Relaxed crystal structures

MgRh2Al (Fm-3m), relaxed in r2SCAN:
{"group": "Fm-3m", "cell": {"a": 6.041}, "sites": [["Mg", "4a", 0, 0, 0], ["Al", "4b", 0.5, 0.5, 0.5], ["Rh", "8c", 0.25, 0.25, 0.25]]}

Ir2ZnAl (Fm-3m), relaxed in r2SCAN:
{"group": "Fm-3m", "cell": {"a": 5.991}, "sites": [["Zn", "4a", 0, 0, 0], ["Al", "4b", 0.5, 0.5, 0.5], ["Ir", "8c", 0.25, 0.25, 0.25]]}

LiIr2Al (Fm-3m), relaxed in r2SCAN:
{"group": "Fm-3m", "cell": {"a": 5.878}, "sites": [["Li", "4a", 0, 0, 0], ["Al", "4b", 0.5, 0.5, 0.5], ["Ir", "8c", 0.25, 0.25, 0.25]]}

Os2AlSi (Fm-3m), relaxed in PBEsol:
{"group": "Fm-3m", "cell": {"a": 5.909}, "sites": [["Si", "4a", 0, 0, 0], ["Al", "4b", 0.5, 0.5, 0.5], ["Os", "8c", 0.25, 0.25, 0.25]]}

ScIr2Al (Fm-3m), relaxed in PBEsol:
{"group": "Fm-3m", "cell": {"a": 6.173}, "sites": [["Sc", "4a", 0, 0, 0], ["Al", "4b", 0.5, 0.5, 0.5], ["Ir", "8c", 0.25, 0.25, 0.25]]}

LiPtAl2 (Fm-3m), relaxed in r2SCAN:
{"group": "Fm-3m", "cell": {"a": 6.047}, "sites": [["Li", "4a", 0, 0, 0], ["Pt", "4b", 0.5, 0.5, 0.5], ["Al", "8c", 0.25, 0.25, 0.25]]}
